Relaxed structures: amorphous Bi50Ta41Hf9 oxide

A learned potential made each cell by melting and quenching, and DFT then relaxed it at 0 K.

A cell of the glass, with its volume free (Bi16Hf3O65Ta14), relaxed in r2SCAN+rVV10:
98
Lattice="11.3681 0 0 0 11.3681 0 0 0 11.3681" pbc="T T T"
Bi 11.186 3.291 0.155
O 6.739 0.551 0.29
Bi 1.936 0.484 0.542
O 1.243 5.136 0.564
O 5.178 9.604 0.72
O 8.968 10.456 0.728
Hf 5.384 2.056 0.902
O 8.269 4.601 0.927
Ta 3.483 8.221 0.861
O 7.455 8.065 1.051
O 3.959 3.616 1.208
O 11.151 7.361 1.549
O 2.753 9.868 1.614
O 9.496 2.046 1.689
O 1.395 2.445 1.715
O 2.33 7.112 1.786
O 4.908 7.23 1.782
Hf 8.111 0.46 1.94
O 3.823 1.181 2.084
O 6.877 2.119 2.289
Ta 6.032 8.758 2.289
Ta 0.767 5.824 2.416
O 10.785 4.526 2.472
O 1.035 11.288 2.589
Bi 8.573 3.674 2.733
Ta 2.972 2.963 2.84
O 7.162 10.223 2.981
O 2.273 4.724 3.272
Bi 0.269 8.841 3.277
Hf 3.144 10.985 3.315
O 9.55 8.976 3.368
O 4.514 9.274 3.494
Bi 0.021 1.515 3.637
O 6.916 7.612 3.61
O 9.209 0.539 3.719
O 4.606 3.26 3.862
O 0.626 6.807 4.069
O 2.404 1.664 4.157
Bi 4.292 5.758 4.371
Ta 8.118 8.775 4.534
O 4.672 0.073 4.589
O 2.202 10.026 4.853
O 6.882 1.553 5.326
O 9.691 2.565 5.321
O 11.34 0.289 5.518
Ta 8.548 0.873 5.5
O 3.348 7.376 5.451
Bi 4.687 1.865 5.566
O 9.026 7.639 5.688
O 8.348 10.335 5.743
Bi 4.301 9.391 5.769
O 6.446 8.493 5.966
O 3.568 4.63 6.051
O 5.89 5.708 6.116
O 0.101 8.907 6.071
Ta 1.211 10.643 6.525
Bi 1.395 7.058 6.555
O 2.668 0.426 6.871
O 0.827 3.012 6.865
Ta 10.351 2.84 7.126
O 9.1 1.239 7.341
Ta 6.287 7.144 7.295
O 9.587 4.517 7.4
Bi 9.685 8.808 7.357
Ta 4.764 4.462 7.541
O 2.241 8.984 7.479
O 6.118 3.17 7.557
O 4.813 8.149 7.949
O 7.975 7.148 8.079
O 10.683 7.092 8.178
O 0.325 10.997 8.221
Bi 1.894 1.978 8.475
O 3.475 3.558 8.577
O 5.42 5.801 8.647
O 2.259 6.649 8.713
O 6.106 0.582 8.874
Ta 9.39 5.751 8.901
O 10.735 2.277 8.974
Ta 3.224 8.259 9.118
Bi 7.203 2.469 9.273
O 7.851 4.714 9.458
O 4.036 10.025 9.549
Bi 10.131 0.2 9.584
O 10.707 5.057 9.965
O 7.166 9.625 10.013
O 10.261 9.117 10.198
Ta 5.509 10.922 10.309
O 1.782 2.962 10.508
O 8.806 6.959 10.518
O 4.15 7.367 10.6
Bi 0.219 7.361 10.692
O 2.022 8.697 10.697
O 5.917 3.323 10.765
Bi 3.074 4.624 10.814
O 4.313 0.924 10.93
Ta 8.487 8.926 11.089
O 11.307 0.853 11.161
Bi 6.956 5.713 11.173

A cell of the glass, with its volume free (Bi18Hf3O68Ta14), relaxed in r2SCAN+rVV10:
103
Lattice="11.5136 0 0 0 11.5136 0 0 0 11.5136" pbc="T T T"
O 10.16 6.589 0.408
Bi 4.973 10.003 0.372
Bi 3.521 2.264 0.541
O 5.979 6.042 0.481
O 4.941 0.708 0.645
Bi 7.067 1.497 0.615
O 2.75 10.325 0.706
O 10.085 3.987 0.798
Ta 0.225 5.065 1.111
O 3.885 7.787 1.119
O 7.188 10.762 1.06
O 1.39 6.618 1.317
O 9.762 9.326 1.258
Bi 0.214 1.06 1.588
O 5.699 3.137 1.561
O 7.99 5.188 1.743
O 2.346 1.163 1.961
Ta 5.891 4.907 2
O 3.94 5.239 2.072
Bi 9.064 7.263 2.156
O 1.011 3.915 2.29
O 8.164 1.98 2.566
Ta 2.981 6.892 2.59
Ta 2.483 10.43 2.645
O 4.484 10.355 2.874
Bi 9.352 3.758 3.006
O 10.618 6.062 2.995
O 2.082 8.668 2.996
O 0.668 11.012 2.961
Bi 6.145 8.698 3.26
O 0.098 1.968 3.708
O 6.271 5.214 3.806
O 4.397 7.382 3.789
O 9.749 11.44 3.801
O 6.747 10.739 3.903
O 2.017 5.992 4.148
Bi 1.72 3.385 4.37
Bi 7.979 0.896 4.503
O 5.342 1.456 4.52
O 2.918 10.945 4.561
O 7.687 8.141 4.842
Ta 11.14 0.517 4.908
Ta 4.947 11.234 4.862
O 8.275 3.527 5.006
O 11.459 4.294 5.141
Bi 0.162 6.378 5.088
O 5.413 9.226 5.24
Bi 6.11 3.817 5.493
O 0.393 10.422 5.66
O 1.416 1.221 5.955
O 10.023 1.519 6.018
Bi 4.289 7.569 6.203
Ta 7.33 9.263 6.302
O 9.052 10.193 6.386
Ta 2.103 10.812 6.447
O 6.543 11.08 6.396
O 2.871 3.839 6.512
O 5.092 5.531 6.497
O 3.996 11.409 6.649
O 2.43 8.948 6.834
Bi 9.509 3.523 6.874
O 7.351 4.18 7.379
O 0.696 6.009 7.4
O 6.014 8.364 7.542
O 11.343 8.65 7.618
O 5.039 2.978 7.775
Bi 2.166 2.196 7.904
Ta 3.974 4.714 7.89
O 8.328 8.519 7.953
Ta 9.945 9.721 8.064
O 0.188 2.963 8.229
O 3.306 6.604 8.191
Hf 1.517 7.692 8.268
O 1.781 11.257 8.319
O 8.516 2.274 8.474
O 10.449 11.471 8.46
Bi 5.607 11.405 8.579
Ta 6.64 3.35 8.975
O 2.513 4.211 9.071
Hf 0.494 4.844 9.143
O 5.301 4.792 9.41
Ta 6.999 8.055 9.477
O 10.047 4.639 9.572
Bi 10.165 1.636 9.703
O 7.805 6.39 9.67
O 7.097 10.114 9.727
O 6.17 1.646 9.757
O 1.715 9.064 9.813
O 0.612 6.785 9.887
O 5.197 7.92 10.001
O 9.895 9.25 10.019
O 4.048 10.617 9.972
Ta 2.108 10.952 10.261
O 2.438 1.353 10.411
O 7.504 3.698 10.682
Hf 8.795 5.17 10.987
Bi 4.168 6.35 10.954
O 9.024 0.352 11.057
O 0.945 4.351 11.092
Bi 0.116 8.392 11.334
O 0.498 11.116 11.279
O 7.612 8.323 11.367
Ta 8.578 10.025 11.483

A cell of the glass, with its volume free (Bi18Hf3O68Ta14), relaxed in r2SCAN+rVV10:
103
Lattice="11.5128 0 0 0 11.5128 0 0 0 11.5128" pbc="T T T"
Bi 0.231 8.925 0.239
O 10.721 2.005 0.347
O 9.47 6.268 0.513
O 2.201 1.237 0.567
O 4.581 2.923 0.736
O 2.156 7.757 0.733
O 9.076 11.354 0.674
O 6.776 7.35 0.761
Ta 5.819 9.38 0.765
O 4.844 10.967 0.882
Ta 2.677 3 1.044
O 2.085 4.878 1.149
O 6.902 1.734 1.215
Hf 8.929 1.79 1.379
Bi 5.675 5.698 1.613
Bi 11.187 4.639 1.725
O 1.926 10.071 1.775
Bi 0.413 0.707 1.867
Bi 8.698 7.803 1.967
O 4.622 8.209 1.96
O 9.257 3.667 2.198
O 6.938 9.791 2.202
O 0.984 2.77 2.284
Ta 2.826 8.516 2.382
Hf 5.443 2.151 2.55
O 10.924 7.15 2.627
O 3.508 2.784 2.895
O 9.861 1.053 3.051
O 6.403 3.709 3.301
O 8.007 6.319 3.429
O 2.123 7.173 3.484
O 5.34 0.648 3.712
O 1.044 0.339 4.123
Bi 8.265 4.179 4.137
O 3.38 9.498 4.146
O 8.475 8.956 4.24
Ta 0.218 7.16 4.317
Bi 6.223 10.354 4.334
O 0.57 9.113 4.462
O 0.495 5.196 4.574
Bi 9.802 10.983 4.586
Bi 2.355 2.293 4.729
O 7.852 0.111 5.026
Ta 1.946 10.359 4.997
O 6.169 7.768 5.238
O 10.105 7.15 5.277
Ta 8.079 7.402 5.319
O 3.026 0.397 5.697
Bi 4.202 7.134 5.693
O 4.292 2.474 6.008
O 5.016 5.202 6.049
O 7.968 5.592 6.034
O 1.155 6.911 6.301
O 7.167 3.088 6.41
O 10.057 0.482 6.589
O 1.598 3.478 6.562
Ta 0.498 5.026 6.551
O 10.3 4.386 6.664
O 5.516 10.949 6.678
O 1.843 9.855 6.789
Ta 5.356 3.705 7.096
O 8.176 8.134 7.081
Ta 4.228 0.745 7.259
Bi 7.872 0.766 7.342
Hf 8.459 4.237 7.542
O 4.139 7.88 7.681
O 10.954 9.428 7.79
Bi 11.512 0.138 8.142
O 5.503 1.875 8.117
Bi 1.242 8.187 8.124
O 2.67 1.539 8.239
O 8.983 2.42 8.346
O 3.872 4.062 8.322
O 1.196 5.091 8.413
O 6.629 4.547 8.542
O 10.687 7.025 8.494
Ta 9.374 8.524 8.522
O 8.469 10.277 8.461
Bi 5.448 9.339 8.552
Ta 2.119 3.329 8.697
O 3.989 10.906 8.708
O 0.276 2.492 8.953
O 9.49 4.539 9.288
O 8.501 7.014 9.609
O 10.105 0.567 9.728
O 7.234 0.573 9.888
Ta 10.185 2.71 10.035
Bi 6.363 6.271 10.054
O 1.27 9.789 10.141
Ta 10.155 6.065 10.296
O 9.816 9.22 10.356
Ta 8.56 10.871 10.46
O 2.427 3.45 10.56
O 4.532 9.015 10.588
Bi 6.386 2.554 10.669
O 0.259 7.006 10.774
Bi 3.184 10.846 10.842
Bi 2.436 6.041 10.898
O 7.162 9.587 10.913
O 8.51 2.695 11.011
O 11.061 4.373 11.018
O 4.503 6.005 11.378
O 6.797 4.761 11.493

A cell of the glass, with its volume free (Bi16Hf3O65Ta14), relaxed in r2SCAN+rVV10:
98
Lattice="11.3823 0 0 0 11.3823 0 0 0 11.3823" pbc="T T T"
O 0.027 2.126 0.02
Bi 9.928 3.686 0.047
O 7.329 7.413 0.06
O 2.364 0.657 0.176
O 6.672 1.76 0.215
O 4.869 10.522 0.229
Ta 6.193 9.028 0.302
O 2.663 3.327 0.434
Ta 2.667 7.522 0.5
O 4.651 7.787 0.496
O 9.653 11.126 1.196
O 5.938 4.689 1.251
O 8.947 1.995 1.416
Ta 3.429 10.908 1.463
Hf 1.366 2.177 1.647
O 2.751 9.184 1.611
O 0.301 4.159 1.653
O 1.563 6.587 1.691
O 10.049 8.525 1.873
O 6.769 9.175 2.058
Bi 6.856 2.997 2.338
Bi 3.849 4.494 2.352
Bi 8.109 6.817 2.371
O 2.205 0.578 2.633
O 4.769 2.585 2.808
Ta 9.676 0.715 2.916
O 4.565 11.22 2.901
O 11.228 1.803 3.002
Ta 0.563 5.406 3.031
O 2.344 3.037 3.21
O 7.81 4.886 3.403
O 10.578 6.601 3.393
O 7.786 0.607 3.476
O 6.235 7.099 3.501
Ta 10.667 8.638 3.75
O 10.371 10.541 3.689
O 1.154 8.631 3.77
Hf 3.548 1.331 4.085
O 2.147 5.539 4.063
O 8.551 8.176 4.133
O 11.134 4.182 4.327
Bi 6.564 9.143 4.272
O 4.593 5.116 4.381
O 9.691 1.608 4.903
Bi 2.946 8.67 4.858
Bi 6.586 5.596 5.061
O 2.975 10.878 5.077
Ta 11.294 2.587 5.255
O 6.685 3.187 5.257
O 5.272 1.081 5.435
O 1.371 1.358 5.432
Bi 7.519 0.92 5.543
O 3.617 2.863 5.539
Ta 3.072 4.906 5.711
O 10.703 8.575 5.674
O 5.895 7.755 6.083
O 8.051 10.059 6.091
O 1.487 4.004 6.321
O 2.685 6.666 6.322
Ta 5.296 2.82 6.517
Ta 1.772 11.189 6.645
Bi 8.942 8.171 6.655
O 1.96 9.246 6.681
O 4.596 4.616 6.946
O 10.696 2.971 7.029
O 5.237 9.933 7.338
O 11.146 5.971 7.416
O 0.086 11.286 7.479
O 7.067 3.455 7.801
Ta 0.39 4.369 8.003
Ta 5.521 8.104 7.952
O 2.741 0.331 8.104
O 5.264 1.802 8.148
Bi 9.327 11.239 8.057
Bi 1.707 7.465 8.154
Bi 8.308 5.104 8.306
O 6.769 6.661 8.471
O 3.87 7.555 8.528
O 9.488 9.19 8.452
O 1.988 5.277 8.802
Bi 5.013 11.118 9.067
O 1.685 2.903 9.204
O 7.17 0.58 9.386
O 10.515 4.37 9.459
Hf 6.619 2.6 9.628
O 6 9.034 9.63
Bi 1.018 0.923 9.85
O 4.77 3.671 9.927
O 8.791 2.28 10.099
O 9.934 11.331 10.134
Ta 2.969 4.102 10.156
O 7.534 4.505 10.216
O 1.676 8.2 10.526
Bi 5.861 5.882 10.783
O 3.229 5.798 11.024
O 7.759 10.231 11.24
Ta 8.368 0.772 11.266
Bi 9.744 9.28 11.289

A cell of the glass, with its volume free (Bi18Hf3O68Ta14), relaxed in r2SCAN+rVV10:
103
Lattice="11.6855 0 0 0 11.6855 0 0 0 11.6855" pbc="T T T"
Bi 3.632 3.168 0.013
O 11.3 5.923 0.123
O 0.277 3.097 0.486
O 4.369 5.288 0.607
O 0.442 9.55 0.561
O 5.643 2.992 0.675
O 7.516 5.323 0.704
Ta 1.028 5.008 0.825
O 10.735 0.906 0.899
Bi 9.682 10.647 1.075
Bi 6.072 0.825 1.18
Ta 3.969 7.025 1.323
O 5.827 7.476 1.544
O 1.985 6.44 1.793
O 3.232 8.802 1.811
Bi 9.488 5.393 1.908
O 5.552 10.379 2.004
O 2.389 3.842 2.102
Bi 6.053 4.521 2.137
O 8.278 0.278 2.248
Bi 1.141 8.782 2.356
Bi 11.655 2.439 2.506
O 9.546 2.912 2.463
O 0.068 4.662 2.63
Bi 6.824 8.914 2.749
O 4.408 1 2.773
O 6.707 2.412 2.92
O 9.439 7.507 2.862
O 1.694 10.839 3.008
O 4.067 6.225 3.221
Ta 8.397 1.71 3.446
O 8.049 4.946 3.418
Bi 3.857 10.722 3.541
Hf 2.197 5.145 3.612
O 11.056 9.58 4.053
O 5.469 8.366 4.332
O 9.986 1.073 4.449
O 0.006 6.756 4.37
Ta 10.149 7.914 4.544
O 7.086 0.128 4.58
O 3.446 3.698 4.74
Bi 0.43 11.338 4.729
Bi 4.909 1.952 4.786
O 6.143 5.452 5.132
Ta 4.819 6.739 5.138
O 1.066 4.381 5.168
O 8.65 9.179 5.174
O 3.693 0.344 5.349
O 8.04 2.635 5.255
Hf 8.107 4.738 5.397
O 2.969 6.175 5.4
O 9.327 6.364 5.51
O 10.149 3.882 5.605
Ta 7.861 10.758 5.878
Hf 11.295 5.55 6.103
O 1.37 10.035 6.055
Ta 9.819 2.033 6.289
Ta 2.644 4.297 6.472
O 11.197 7.776 6.611
O 11.588 1.512 6.665
O 9.042 0.183 6.789
O 4.896 7.51 6.868
Bi 4.365 9.857 7.123
O 6.556 10.298 7.07
O 2.547 2.677 7.286
O 7.413 4.663 7.39
O 4.278 4.866 7.381
O 1.28 5.354 7.466
Ta 0.732 8.9 7.508
O 5.65 2.329 7.6
O 2.531 8.446 7.679
O 9.193 2.647 7.912
O 10.296 5.104 7.908
Bi 1.366 1.051 8.224
Ta 5.808 4.084 8.369
O 0.125 10.519 8.357
O 3.973 11.672 8.385
Bi 3.822 7.007 8.873
Ta 8.824 4.248 9.034
O 4.846 8.981 9.078
Ta 5.064 1.236 9.226
O 0.494 2.712 9.382
O 0.476 8.281 9.407
O 6.685 0.507 9.548
Bi 0.232 4.977 9.452
O 5.655 5.807 9.474
Bi 8.458 10.933 9.59
O 4.494 3.138 9.65
O 7.16 3.595 9.693
O 8.613 6.014 9.757
O 9.454 1.033 10.157
O 2.361 10.159 10.328
O 0.476 0.377 10.364
O 10.041 3.637 10.378
Ta 0.465 9.962 10.353
O 10.231 10.115 10.693
Ta 10.984 1.821 10.829
Bi 7.008 6.73 10.846
O 2.065 4.833 10.937
O 4.438 0.829 11.046
Bi 4.271 9.868 11.003
O 3.877 7.684 11.174
O 7.838 10.62 11.614

A cell of the glass, with its volume free (Bi16Hf3O65Ta14), relaxed in r2SCAN+rVV10:
98
Lattice="11.4883 0 0 0 11.4883 0 0 0 11.4883" pbc="T T T"
O 7.718 10.287 0.329
O 3.191 11.104 0.294
O 8.444 7.727 0.52
O 0.183 2.906 0.558
Ta 7.456 0.815 0.694
Hf 4.924 7.192 0.674
Bi 10.612 7.551 0.736
Ta 9.819 3.394 1.028
O 5.152 5.149 0.993
Bi 1.536 4.704 1.087
O 9.216 1.628 1.214
O 2.839 2.482 1.234
O 6.574 2.41 1.345
O 10.865 5.086 1.538
O 10.416 9.536 1.612
O 8.458 4.568 1.958
O 1.163 6.768 2.06
Ta 3.181 10.752 2.145
O 6.247 7.835 2.178
Bi 8.197 9.203 2.202
O 1.565 0.53 2.29
O 2.002 9.345 2.353
O 7.541 0.021 2.52
O 3.861 7.416 2.505
O 4.885 10.041 2.498
Bi 6.404 4.096 2.634
O 9.759 7.169 2.785
Ta 2.576 2.083 3.107
O 1.799 4.013 3.066
O 10.168 3.265 3.245
Ta 9.85 5.417 3.413
Ta 2.101 7.562 3.429
Bi 11.425 10.284 3.382
O 3.687 0.518 3.568
O 4.123 3.028 3.741
Ta 5.195 8.47 3.729
Bi 6.303 0.589 4.213
O 7.507 2.659 4.207
O 0.821 8.539 4.516
O 10.736 0.794 4.635
Ta 9.361 2.192 4.588
O 8.418 5.39 4.632
O 3.488 8.726 4.635
O 9.69 9.735 4.639
O 11.212 5.549 4.729
O 2.578 6.239 4.677
O 5.862 7.079 4.846
O 1.754 2.36 4.931
Hf 2.83 4.3 4.908
O 6.168 9.804 4.906
O 8.3 0.582 5.343
O 4.609 4.635 5.743
O 10.149 2.949 6.076
Bi 7.795 7.008 6.078
Ta 9.479 10.731 6.228
O 1.515 11.257 6.208
Hf 0.431 1.426 6.308
Bi 2.024 9.108 6.436
O 5.829 0.557 6.632
O 1.956 4.515 6.714
Bi 6.16 3.44 6.766
Bi 11.34 5.225 6.838
Bi 4.617 6.604 6.829
O 4.092 10.07 6.868
Ta 6.003 10.09 7.034
O 8.025 10.043 7.14
Bi 3.591 0.74 7.17
O 6.587 5.592 7.173
O 10.827 9.433 7.171
O 10.385 0.54 7.299
O 6.168 8.185 7.296
O 0.803 7.066 7.453
O 9.585 6.757 7.743
O 4.26 2.96 7.845
O 1.43 2.248 7.88
O 3.141 8.04 8.445
Ta 10.766 8.053 8.419
Ta 2.569 3.725 8.522
O 7.02 3.422 8.825
O 3.829 5.396 8.83
O 5.927 10.439 8.951
Bi 8.883 2.5 9.136
O 3.415 0.093 9.212
O 1.332 5.073 9.26
Ta 2.262 6.825 9.5
O 9.704 8.762 9.795
O 0.621 7.761 9.902
O 2.72 2.944 10.209
Bi 5.527 4.613 10.321
Bi 7.587 8.672 10.29
O 8.095 1.082 10.38
Ta 4.693 10.754 10.4
O 6.098 6.63 10.523
O 9.205 3.789 10.799
O 3.095 6.816 11.177
O 4.955 9.041 11.18
O 5.667 0.501 11.329
Bi 1.684 1.415 11.288
